Relaxed structures: amorphous SiO2/HfO2 with an oxide layer of 75% Pa and 25% Sc

Each slab has the added oxide between SiO2 below and HfO2 above. Learned potentials melted, quenched and relaxed it. DFT then relaxed only its middle, for up to 12 steps.

A slab (Hf24O114Pa6Sc2Si24), relaxed in r2SCAN:
170
Lattice="10.5 0 0 0 10.5 0 0 0 30" pbc="T T F"
O 7.487 4.775 5.386
O 4.785 4.361 5.495
O 6.222 2.207 5.658
O 9.976 4.324 5.819
O 2.153 3.563 5.855
Si 6.265 3.812 5.944
O 9.567 6.902 5.851
O 0.274 1.742 6.145
Si 8.825 5.439 6.149
O 1.538 8.068 6.071
O 9.984 9.557 6.24
O 6.051 10.086 6.218
O 8.296 1.01 6.311
Si 0.625 3.317 6.389
Si 3.409 4.463 6.378
O 2.889 5.972 6.4
O 4.306 8.141 6.475
Si 6.728 1.001 6.642
Si 10.488 8.053 6.589
Si 9.77 0.587 6.732
Si 2.859 7.511 6.839
Si 5.507 8.925 7.221
O 6.395 3.799 7.564
O 8.242 5.737 7.635
O 6.797 7.999 7.659
O 0.604 3.731 7.943
O 3.838 4.085 7.912
O 0.049 7.833 8.241
O 9.853 0.628 8.339
O 6.477 1.127 8.27
O 2.609 7.785 8.423
Si 7.15 6.618 8.452
O 4.895 9.647 8.539
Si 5.287 4.387 8.574
O 5.663 5.964 8.64
Si 1.291 8.244 9.228
Si 5.757 0.218 9.416
Si 0.278 3.542 9.562
O 1.157 9.812 9.678
Si 0.033 0.496 9.76
O 9.304 4.238 9.809
O 7.862 6.676 9.883
O 0.567 2 9.999
O 5.55 3.691 10.003
O 6.881 9.957 10.319
O 4.927 1.218 10.401
O 1.427 7.336 10.538
Si 8.636 5.471 10.662
O 1.142 4.225 10.788
O 9.413 0.18 10.856
Si 5.768 2.479 11.079
O 7.264 1.796 11.324
Si 7.859 0.245 11.375
O 9.763 6.275 11.455
O 7.529 4.908 11.7
Si 0.665 6.89 11.859
Si 1.03 4.151 12.425
O 5.306 3.107 12.503
O 1.497 5.734 12.736
O 8.029 9.997 12.792
O 0.562 8.115 12.895
O 1.867 2.888 13.019
O 10.034 4.113 13.108
Pa 6.663 5.41 13.533
O 9.318 1.721 13.557
O 5.455 0.254 13.812
O 8.123 6.74 13.81
Hf 9.557 10.303 14.04
O 0.985 0.43 14.09
Si 9.122 3.175 14.098
O 4.673 5.733 14.123
O 3.23 8.946 14.132
O 7.468 3.453 14.206
Si 1.841 1.784 14.272
Sc 5.323 2.162 14.265
O 3.367 1.205 14.54
Si 4.16 10.176 14.598
Pa 1.554 7.62 14.771
O 10.022 8.586 15.217
O 2.395 5.471 15.442
O 1.443 2.683 15.547
Si 3.998 5.248 15.552
O 9.407 3.546 15.673
O 4.362 3.668 15.739
Hf 8.731 7.085 15.727
O 8.79 0.35 15.805
O 0.003 6.125 15.773
O 7.142 5.514 15.866
O 7.027 8.274 16.04
O 4.723 9.992 16.112
O 6.172 2.048 16.155
O 2.1 8.183 16.551
Hf 7.527 3.483 16.712
O 4.54 6.234 16.704
Pa 0.912 4.299 16.868
Pa 6.69 10.223 16.929
Hf 9.814 0.786 17.539
Hf 6.208 6.876 17.518
Hf 4.462 2.622 17.681
O 8.244 2.047 17.809
O 8.333 6.81 17.779
O 3.129 1.166 18.022
O 0.297 2.57 17.979
O 2.851 3.87 18.109
O 6.111 4.078 18.094
O 8.496 9.811 18.211
O 0.758 9.947 18.209
O 5.759 0.979 18.407
O 1.294 5.853 18.383
Hf 1.486 7.928 18.442
O 5.949 8.716 18.391
O 9.149 4.478 18.47
O 2.853 8.755 19.432
O 5.886 6.419 19.451
Hf 9.07 6.283 19.582
Pa 2.29 0.377 19.724
O 9.559 1.04 19.696
O 10.374 7.813 19.657
O 4.595 2.799 19.825
Pa 9.452 3.023 20.034
Hf 2.312 4.215 20.093
Hf 5.902 4.467 20.136
O 1.49 2.415 20.247
Hf 9.26 9.484 20.174
Hf 5.922 1.25 20.341
O 7.29 2.726 20.381
O 7.965 7.833 20.355
Sc 6.07 8.269 20.375
O 0.4 4.898 20.642
O 4.289 0.098 20.782
O 4.019 5.105 20.774
O 7.807 5.143 20.751
O 7.357 10.316 20.763
O 0.636 10.149 20.859
O 2.354 3.783 22.408
O 5.856 3.78 22.406
O 9.351 3.782 22.405
O 2.358 9.033 22.412
O 5.852 9.031 22.405
O 9.353 9.03 22.408
O 2.354 1.06 22.604
O 5.852 1.059 22.605
O 9.353 1.058 22.602
O 2.355 6.311 22.602
O 5.854 6.308 22.6
O 9.354 6.31 22.602
Hf 0.603 5.198 22.89
Hf 4.104 5.196 22.888
Hf 7.603 5.196 22.889
Hf 0.604 10.447 22.893
Hf 4.103 10.445 22.893
Hf 7.602 10.446 22.89
Hf 2.354 2.533 23.992
Hf 5.853 2.533 23.993
Hf 9.352 2.534 23.99
Hf 2.356 7.782 23.994
Hf 5.854 7.783 23.99
Hf 9.354 7.783 23.993
O 0.603 1.388 24.417
O 4.102 1.387 24.419
O 7.604 1.388 24.415
O 0.601 3.83 24.363
O 4.105 3.828 24.364
O 7.604 3.83 24.366
O 0.605 6.637 24.416
O 4.105 6.635 24.415
O 7.604 6.637 24.414
O 0.603 9.079 24.368
O 4.107 9.078 24.37
O 7.601 9.079 24.365

A slab (Hf24O114Pa6Sc2Si24), relaxed in r2SCAN:
170
Lattice="10.5 0 0 0 10.5 0 0 0 30" pbc="T T F"
O 8.751 1.072 5.478
O 0.899 1.515 5.594
O 9.747 3.645 5.685
O 7.981 8.925 5.755
O 6.188 0.344 5.955
O 3.649 1.097 6.009
O 9.071 6.394 5.962
Si 9.928 2.061 6.065
Si 7.746 10.481 6.195
O 7.373 4.471 6.334
Si 8.949 4.845 6.467
Si 2.13 1.106 6.593
Si 8.864 7.868 6.637
O 10.311 8.581 6.716
Si 5.07 1.144 6.808
O 5.533 2.681 6.974
O 1.906 10.106 7.169
Si 6.373 3.944 7.484
O 9.815 1.931 7.694
O 2.064 2.247 7.726
O 8.029 0.079 7.801
O 5.334 5.141 7.825
Si 0.784 9.171 7.853
O 9.45 4.824 8.024
O 8.181 7.773 8.122
O 4.922 0.519 8.308
O 1.421 7.861 8.538
Si 9.256 0.728 8.633
O 7.304 3.575 8.778
O 10.433 10.126 8.865
O 3.167 4.187 8.975
Si 4.35 5.271 9.094
Si 2.384 2.801 9.19
O 3.718 6.763 9.173
Si 8.512 4.476 9.339
O 0.974 3.077 9.822
Si 2.323 7.373 9.768
Si 4.642 0.919 9.894
Sc 7.599 7.713 9.888
O 3.197 1.662 9.982
O 7.67 5.715 10.001
O 8.874 0.957 10.183
O 5.196 5.007 10.435
O 9.253 3.82 10.607
O 1.589 6.211 10.602
O 4.554 9.984 10.641
O 2.288 8.738 10.703
O 5.611 1.833 10.815
O 5.972 7.336 10.987
Si 0.152 3.267 11.167
O 9.039 8.247 11.197
Si 6.462 5.444 11.489
Si 3.379 9.49 11.65
Pa 9.854 10.454 11.878
O 0.307 1.875 11.979
O 6.682 3.903 12.028
Si 5.652 2.672 12.247
O 0.901 4.247 12.18
Si 1.347 5.805 12.164
O 7.843 6.135 12.368
O 2.792 0.235 12.483
Si 9.059 7.154 12.464
Si 5.337 7.532 12.47
O 0.046 6.627 12.643
O 3.952 8.307 12.571
O 4.131 3.118 12.783
O 8.291 0.341 12.941
O 5.361 5.955 12.88
O 2.608 5.969 13.077
O 6.344 8.434 13.3
O 6.23 1.845 13.505
O 8.904 8.157 13.745
O 0.33 10.467 13.725
Pa 2.349 1.884 13.822
Sc 3.882 4.873 14.058
O 9.24 2.692 14.387
Si 7.455 8.382 14.43
O 2.282 3.638 14.608
Hf 7.689 1.318 14.7
O 2.067 8.865 14.825
O 7.326 9.764 15.207
O 3.871 1.39 15.287
O 9.129 5.192 15.546
O 7.19 7.337 15.643
Si 9.163 3.605 15.709
O 3.487 6.478 15.657
Si 3.054 8.076 15.835
Pa 0.433 9.944 15.834
O 1.349 1.361 15.905
O 4.844 4.048 15.891
O 4.476 8.882 15.933
O 9.183 0.649 16.218
O 7.751 2.991 16.342
O 9.878 8.245 16.29
O 6.381 1.016 16.453
Hf 8.873 6.695 16.795
O 10.155 3.288 17.001
Pa 4.673 1.979 17.06
Hf 4.272 5.408 17.234
O 2.094 8.197 17.172
Pa 6.174 9.034 17.163
O 3.133 3.445 17.744
Hf 8.29 1.688 17.85
Hf 1.297 2.386 17.81
O 5.111 7.176 17.866
O 7.638 7.324 18.192
O 2.567 0.898 18.252
O 10.21 6.039 18.284
O 4.931 10.36 18.323
O 7.717 10.254 18.395
O 10.196 1.178 18.588
O 5.892 4.818 18.552
O 2.785 5.794 18.577
O 6.366 2.037 18.936
Hf 1.464 7.402 18.896
O 10.453 8.681 19.282
O 8.434 3.336 19.425
O 1.163 3.512 19.627
Hf 6.232 6.782 19.583
O 2.781 8.467 19.834
Pa 9.86 4.745 19.927
O 6.106 8.671 19.882
Hf 2.987 10.364 19.935
Hf 6.364 0.088 20.025
Hf 6.29 3.734 20.131
Hf 9.939 10.341 20.08
Hf 2.96 4.57 20.175
O 4.409 3.272 20.334
O 7.904 5.752 20.533
O 1.118 5.985 20.605
O 1.198 0.561 20.665
O 4.593 0.702 20.73
O 8.181 0.732 20.7
O 4.654 5.913 20.651
O 2.865 4.711 22.283
O 6.366 4.712 22.28
O 9.873 4.719 22.285
O 2.867 9.963 22.278
O 6.371 9.962 22.279
O 9.866 9.968 22.28
O 2.868 1.989 22.475
O 6.37 1.988 22.474
O 9.868 1.996 22.471
O 2.868 7.238 22.477
O 6.37 7.238 22.475
O 9.87 7.244 22.474
Hf 1.116 0.877 22.761
Hf 4.618 0.875 22.762
Hf 8.12 0.876 22.764
Hf 1.118 6.125 22.769
Hf 4.618 6.125 22.766
Hf 8.12 6.127 22.765
Hf 2.868 3.46 23.866
Hf 6.369 3.46 23.864
Hf 9.869 3.462 23.866
Hf 2.869 8.712 23.863
Hf 6.37 8.711 23.864
Hf 9.87 8.714 23.864
O 1.119 4.755 24.245
O 4.617 4.753 24.238
O 8.116 4.754 24.236
O 1.117 10.006 24.233
O 4.618 10.004 24.235
O 8.117 10.005 24.239
O 1.117 2.312 24.29
O 4.619 2.312 24.288
O 8.12 2.313 24.292
O 1.119 7.565 24.293
O 4.619 7.563 24.289
O 8.12 7.563 24.291

A slab (Hf24O114Pa6Sc2Si24), relaxed in r2SCAN:
170
Lattice="10.5 0 0 0 10.5 0 0 0 30" pbc="T T F"
O 8.5 3.417 5.094
O 6.526 1.433 5.612
Si 7.221 2.867 6.013
O 3.839 0.305 6.182
O 5.876 3.805 6.226
Si 9.366 3.855 6.483
Si 5.399 0.698 6.578
O 9.153 5.465 6.636
O 0.466 3.497 6.703
O 6.089 9.77 6.846
O 1.533 9.385 7.033
Si 2.679 0.043 7.33
O 3.312 3.668 7.326
O 8.234 2.994 7.365
O 7.688 7.738 7.424
Si 4.943 3.433 7.537
O 1.906 1.447 7.561
Si 1.785 3.06 7.628
O 5.182 1.82 7.769
Si 8.811 6.591 7.756
O 10.291 7.312 7.949
Si 6.584 8.789 8.013
Si 1.046 8.331 8.212
O 5.242 8.067 8.636
O 5.672 4.279 8.716
O 2.461 7.602 8.655
O 3.459 9.999 8.675
O 8.081 5.749 8.954
O 1.367 3.552 9.125
O 7.314 9.8 9.062
Si 3.756 8.474 9.207
O 0.505 9.265 9.426
Si 6.907 4.867 9.599
O 9.22 0.475 10.384
O 7.602 3.641 10.386
O 3.413 4.695 10.411
Si 7.674 10.436 10.526
Si 1.909 4.095 10.592
O 6.009 5.741 10.639
O 3.738 8.162 10.749
Si 0.104 10.181 10.663
O 6.671 1.2 10.814
O 1.327 0.688 10.958
Si 4.754 4.943 11.321
O 0.926 5.227 11.286
Si 6.79 2.699 11.431
O 5.361 3.472 11.727
O 2.038 2.962 11.751
O 7.678 9.403 11.781
O 10.448 9.293 12.021
Si 3.539 7.497 12.181
Si 1.731 1.48 12.303
O 4.274 6.063 12.413
O 1.978 7.277 12.575
Si 0.913 6.054 12.709
O 7.669 2.626 12.771
O 4.202 8.678 13.046
O 2.9 0.777 13.217
O 9.967 6.575 13.279
O 0.597 1.376 13.496
Pa 9.01 9.022 13.494
O 1.413 5.061 13.917
O 8.519 0.516 14.21
Si 7.923 2.011 14.239
O 3.942 4.083 14.323
O 6.993 5.225 14.645
Si 4.42 8.769 14.607
O 7.902 7.992 14.76
O 6.418 1.896 14.922
O 8.919 3.147 14.93
Si 2.465 4.333 14.883
O 5.532 9.923 14.973
Pa 1.8 0.483 15.055
Pa 8.86 5.429 15.14
O 4.774 7.287 15.144
O 0.233 9.293 15.311
O 3.053 9.154 15.416
O 1.842 2.949 15.543
Sc 5.174 5.194 15.466
Si 5.399 0.917 15.712
O 3.858 1.418 15.872
O 10.398 4.829 16.343
O 2.953 5.097 16.311
O 5.498 3.397 16.92
O 8.793 6.905 16.922
Sc 3.535 7.359 16.864
O 1.195 0.941 17.126
O 8.224 1.967 17.072
Hf 10.313 8.42 17.146
Pa 6.794 8.829 17.094
O 5.875 0.591 17.221
Pa 10.139 2.831 17.226
Hf 3.353 3.068 17.206
O 1.508 7.242 17.176
O 8.612 9.553 17.176
O 5.167 6.058 17.303
O 7.963 4.344 17.359
Si 6.988 2.976 17.52
O 4.874 8.72 17.483
O 1.517 3.555 18.085
O 3.439 1.812 18.797
Hf 8.463 5.974 18.816
O 6.873 7.312 18.818
Pa 1.512 5.779 18.94
O 10.23 7.075 18.921
O 0.274 9.464 18.871
O 6.646 2.321 18.989
O 3.637 4.398 19.001
O 3.34 7.012 18.975
O 10.203 1.817 19.189
O 10.031 4.542 19.155
O 6.747 9.805 19.206
Hf 1.549 0.497 19.298
Hf 5.136 5.873 19.293
O 3.296 9.874 19.252
Hf 5.119 0.471 19.356
O 6.884 4.901 19.586
Hf 3.371 3.067 20.623
Hf 3.32 8.377 20.643
Hf 10.26 8.375 20.638
Hf 10.464 3.172 20.663
Hf 6.662 3.296 20.738
O 1.545 7.15 20.672
O 8.556 7.051 20.682
Hf 6.93 8.415 20.658
O 1.691 1.887 20.788
O 5.035 1.882 20.849
O 5.107 7.256 20.77
O 1.606 4.437 20.966
O 1.504 9.695 21.107
O 5.051 9.724 21.115
O 8.592 3.749 21.193
O 4.979 4.447 21.151
O 8.647 9.577 21.17
O 3.324 3.207 22.795
O 6.82 3.211 22.798
O 10.326 3.215 22.793
O 3.325 8.459 22.786
O 6.825 8.462 22.79
O 10.325 8.464 22.794
O 3.326 0.485 22.988
O 6.827 0.49 22.983
O 10.326 0.491 22.98
O 3.324 5.733 22.982
O 6.826 5.737 22.985
O 10.324 5.741 22.991
Hf 1.572 4.622 23.277
Hf 5.075 4.618 23.276
Hf 8.576 4.625 23.279
Hf 1.575 9.873 23.272
Hf 5.077 9.872 23.273
Hf 8.576 9.873 23.273
Hf 3.326 1.956 24.379
Hf 6.826 1.956 24.378
Hf 10.327 1.958 24.375
Hf 3.326 7.206 24.37
Hf 6.826 7.209 24.373
Hf 10.326 7.211 24.379
O 8.577 3.249 24.749
O 1.577 8.501 24.745
O 5.074 8.501 24.744
O 8.575 8.503 24.747
O 1.574 0.807 24.801
O 5.078 0.809 24.8
O 8.576 0.808 24.801
O 1.571 3.25 24.751
O 5.071 3.251 24.755
O 1.577 6.06 24.802
O 5.075 6.06 24.796
O 8.573 6.061 24.807

A slab (Hf24O114Pa6Sc2Si24), relaxed in r2SCAN:
170
Lattice="10.5 0 0 0 10.5 0 0 0 29" pbc="T T F"
O 1.021 2.878 5.081
O 8.848 3.365 5.061
O 9.662 0.844 5.211
O 3.728 3.622 5.246
O 8.934 8.699 5.208
O 1.872 5.429 5.267
O 8.555 5.945 5.29
O 5.6 1.878 5.549
O 6.349 4.383 5.542
Si 10.038 2.383 5.601
Si 2.183 3.877 5.676
Si 7.954 4.515 5.807
O 3.03 7.819 5.895
Si 8.817 10.15 5.943
Si 5.149 3.364 5.994
Si 9.135 7.288 6.01
O 4.617 9.996 6.063
O 7.244 10.468 6.06
Si 1.817 6.752 6.223
O 0.26 7.228 6.187
Si 5.798 0.552 6.439
Si 4.233 8.568 6.73
O 5.679 7.827 6.925
O 10.024 2.492 7.228
O 2.139 3.711 7.297
O 8.171 4.303 7.422
O 8.223 7.359 7.368
O 9.385 9.998 7.444
O 4.959 3.397 7.622
O 2.187 6.271 7.734
O 5.723 0.973 8.021
Si 6.803 7.678 8.094
Si 9.48 3.697 8.17
O 3.749 8.803 8.244
O 1.15 9.013 8.241
O 0.044 4.913 8.273
Si 1.66 4.864 8.329
Si 4.593 2.087 8.601
O 3.013 1.545 8.662
Si 10.202 9.527 8.725
O 6.66 6.334 9.023
O 6.689 8.995 9.012
Si 2.437 8.751 9.21
O 0.338 0.536 9.276
O 9.61 3.019 9.604
Si 1.851 0.946 9.72
O 2.243 4.857 9.846
O 4.843 2.5 10.148
O 2.118 7.469 10.135
O 9.524 8.963 10.055
O 2.533 10.03 10.203
O 7.442 3.952 10.334
Si 6.968 5.503 10.385
Si 6.1 9.258 10.491
O 5.504 0.198 10.757
Si 8.672 2.992 10.877
Si 2.136 6.074 10.937
O 4.992 8.122 10.871
O 1.578 1.909 11.015
O 5.485 5.448 11.095
O 8.376 1.444 11.308
O 7.942 6.338 11.372
Si 4.965 1.539 11.462
O 7.306 9.164 11.533
Si 4.892 6.809 11.789
O 0.842 5.744 11.856
O 3.368 6.307 12.004
Pa 9.168 9.902 12.03
O 9.266 3.535 12.293
O 3.37 3.63 12.331
O 3.698 1.054 12.372
O 5.904 2.37 12.523
O 0.27 8.76 12.818
Pa 2.016 2.134 13.062
O 5.68 6.889 13.199
O 7.022 4.571 13.374
Hf 7.827 6.475 13.352
O 0.142 0.87 13.522
Si 0.729 5.604 13.475
O 7.777 0.456 13.612
Pa 4.878 4.203 13.57
O 8.134 8.415 13.71
Pa 7.925 2.58 13.751
O 1.344 4.184 13.976
O 9.697 5.846 14.034
O 1.605 6.843 14.088
Si 1.083 8.38 14.195
O 2.269 9.428 14.526
Hf 6.681 9.555 14.638
O 3.615 2.804 14.754
O 6.258 3.042 15.139
O 5.128 0.384 15.211
O 4.252 5.379 15.301
O 9.104 2.206 15.418
O 10.492 8.401 15.439
O 7.373 6.374 15.511
O 5.241 8.382 15.582
O 1.351 2.034 15.725
Pa 10.414 0.59 15.794
Sc 2.28 3.942 15.987
Sc 3.612 9.666 16.025
O 7.822 9.92 16.087
Hf 5.542 6.564 16.227
Hf 5.069 2.036 16.441
O 0.854 5.324 16.405
Pa 9.668 6.495 16.481
O 1.484 9.963 17.023
O 3.751 0.748 17.429
O 3.877 3.618 17.436
O 8.836 4.893 17.553
O 3.515 8.174 17.627
O 9.395 0.657 17.726
O 6.428 1.368 17.709
O 8.539 8.013 17.731
Hf 7.449 10.222 18.019
O 5.376 6.311 18.193
O 0.415 7.191 18.391
Hf 1.728 8.682 18.424
O 6.021 9.097 18.792
O 1.345 1.587 19.034
O 6.312 4.017 19.164
Hf 3.174 1.056 19.258
Hf 8.184 4.379 19.309
Hf 4.439 4.495 19.253
Hf 4.63 7.886 19.343
Hf 9.414 8.01 19.507
Hf 10.096 0.944 19.572
O 0.429 9.52 19.68
O 8.842 2.587 19.911
O 3.196 9.54 19.851
O 8.462 9.857 19.885
O 3.574 2.813 20.016
O 3.488 6.192 19.955
O 8.496 6.248 20.011
O 9.863 0.948 21.614
O 4.616 0.951 21.633
O 4.614 4.449 21.633
O 9.864 4.443 21.618
O 4.617 7.945 21.632
O 9.864 7.948 21.616
O 2.088 0.947 21.82
O 7.335 0.944 21.817
O 2.09 4.443 21.823
O 7.335 4.445 21.811
O 2.091 7.948 21.822
O 7.336 7.944 21.808
Hf 3.206 2.695 22.119
Hf 8.453 2.695 22.096
Hf 3.207 6.196 22.116
Hf 8.454 6.194 22.095
Hf 3.204 9.698 22.115
Hf 8.452 9.694 22.095
Hf 0.612 0.944 23.204
Hf 5.871 0.943 23.215
Hf 0.616 4.442 23.206
Hf 5.871 4.444 23.212
Hf 0.615 7.945 23.203
Hf 5.873 7.942 23.21
O 1.763 2.692 23.64
O 4.577 2.699 23.592
O 7.019 2.696 23.628
O 9.821 2.694 23.57
O 1.762 6.195 23.632
O 4.575 6.196 23.592
O 7.02 6.195 23.626
O 9.822 6.196 23.57
O 1.761 9.695 23.636
O 4.575 9.698 23.587
O 7.019 9.689 23.629
O 9.819 9.7 23.569

A slab (Hf24O114Pa6Sc2Si24), relaxed in r2SCAN:
170
Lattice="10.5 0 0 0 10.5 0 0 0 30" pbc="T T F"
O 0.058 4.29 5.497
O 0.013 8.662 5.489
O 9.067 2.102 5.605
O 8.322 10.027 5.567
O 1.52 6.485 5.739
O 8.272 7.332 5.762
O 2.578 8.879 5.828
O 6.614 1.457 5.886
O 2.605 4.09 5.862
O 8.034 4.657 5.959
Si 9.034 8.709 6.138
Si 8.101 0.973 6.241
Si 9.26 3.594 6.166
Si 1.323 4.971 6.236
Si 1.286 8.006 6.217
O 4.25 2.17 6.346
O 4.821 10.1 6.252
O 4.728 7.453 6.383
Si 5.319 1.043 6.742
O 4.949 4.838 6.684
Si 3.943 8.838 6.679
Si 3.852 3.66 6.774
Si 8.076 6.075 6.766
Si 5.199 6.271 7.389
O 6.773 6.34 7.65
O 9.481 3.463 7.783
O 9.29 6.03 7.847
O 1.049 8.034 7.829
O 9.126 8.83 7.763
O 8.233 0.871 7.864
O 1.112 4.947 7.864
O 5.707 0.946 8.332
O 3.523 3.583 8.334
O 3.565 8.89 8.258
Si 10.117 4.784 8.487
O 4.507 6.543 8.836
Si 10.39 8.672 8.765
Si 7.152 0.854 9.083
O 1.491 1.993 9.111
O 0.326 10.14 9.292
Si 4.085 7.962 9.495
Si 2.85 2.794 9.566
O 7.488 10.029 9.946
Si 0.533 1.054 10.01
O 10.32 4.726 10.057
O 10.091 7.766 10.056
O 7.105 2.061 10.152
O 5.355 8.657 10.186
O 3.668 1.533 10.26
O 9.649 1.792 10.331
O 3.027 7.799 10.697
O 2.676 3.837 10.822
O 7.609 7.553 10.942
Si 6.749 8.944 10.892
Si 8.35 2.324 11.138
O 1.334 0.895 11.432
O 8.336 3.906 11.439
Si 9.2 7.53 11.366
Si 2.964 0.979 11.626
Si 9.798 4.604 11.589
O 9.595 6.129 12.095
Si 2.785 8.547 12.123
O 3.507 10.042 12.083
Si 3.3 3.748 12.331
O 4.851 4.261 12.378
O 1.236 8.649 12.384
O 6.604 9.501 12.425
O 8.332 1.52 12.545
O 0.177 3.608 12.513
O 9.148 8.632 12.546
O 3.25 2.124 12.75
O 3.499 7.8 13.397
O 2.656 4.604 13.537
O 6.703 6.268 13.86
Sc 7.597 8.021 13.857
Sc 0.103 9.039 13.926
Pa 6.811 0.721 13.984
Pa 10.323 2.12 14.121
O 6.187 2.661 14.141
Pa 5.432 4.828 14.342
O 1.16 0.256 14.377
O 8.886 3.481 14.556
O 9.041 0.198 14.658
Si 2.92 7.699 14.933
O 1.29 7.659 14.995
O 9.2 7.912 15.043
O 6.537 9.313 15.022
O 1.746 2.578 15.118
O 4.648 0.914 15.213
O 3.477 6.263 15.478
Hf 2.711 0.757 15.576
Hf 2.26 4.5 15.569
O 4.212 3.636 15.667
O 3.378 9.056 15.767
O 0.314 5.082 15.864
O 7.264 1.302 16.112
O 6.67 4.209 16.261
O 9.927 2.103 16.421
Hf 10.286 6.992 16.411
Hf 5.56 2.27 16.512
Hf 8.899 4.047 16.492
Hf 9.045 0.304 16.783
O 5.793 7.019 16.924
O 8.694 5.972 17.032
Pa 5.494 9.043 17.052
O 0.096 9.52 17.121
O 2.728 1.389 17.434
O 7.767 9.261 17.5
O 2.392 4.24 17.619
O 5.389 0.455 17.771
O 1.406 7.226 17.787
O 8.105 3.399 18.22
Pa 6.146 5.374 18.338
O 5.16 3.088 18.366
O 3.44 9.182 18.707
O 8.661 0.704 18.852
Hf 3.226 2.692 18.882
O 4.258 5.731 18.931
O 0.077 5.257 19.048
Pa 1.288 9.061 18.957
Hf 2.075 5.644 19.056
O 5.981 8.735 19.262
O 7.518 6.498 19.378
O 9.63 8.262 19.55
Hf 7.879 9.402 19.487
Hf 7.484 2.224 19.666
Hf 9.363 6.362 20.077
Hf 4.553 10.044 20.122
O 1.18 0.061 20.24
O 3.754 1.365 20.198
O 6.468 0.5 20.284
O 2.311 4.013 20.315
O 6.799 4.072 20.363
O 1.66 7.237 20.467
O 8.243 1.883 21.468
O 3.32 9.721 21.69
O 0.38 2.243 21.762
O 0.023 5.534 21.776
O 8.313 6.579 21.88
O 8.485 9.41 21.936
O 4.896 5.793 21.996
O 5.801 9.168 22.078
Hf 1.404 3.962 22.242
Hf 6.83 0.513 22.345
Hf 1.69 0.617 22.277
Hf 6.388 4.275 22.263
O 5.693 2.353 22.418
Hf 1.296 7.224 22.499
O 0.838 9.193 22.614
O 2.717 2.513 22.769
Hf 6.968 7.697 23.025
Hf 9.387 2.198 23.188
O 2.332 5.419 23.248
O 8.021 3.693 23.309
Hf 9.176 5.506 23.405
Hf 4.176 9.333 23.48
Hf 9.56 9.477 23.646
O 6.898 5.769 23.711
O 2.879 7.747 23.706
O 0.208 0.749 23.798
O 10.484 3.887 23.831
Hf 4.186 6.006 23.811
O 8.21 0.655 23.853
Hf 4.303 2.104 23.851
O 10.259 7.166 23.891
O 2.981 0.396 24.01
O 5.494 0.414 23.971
O 5.264 7.719 24.244
O 4.633 4.054 24.326
O 8.027 8.455 24.418
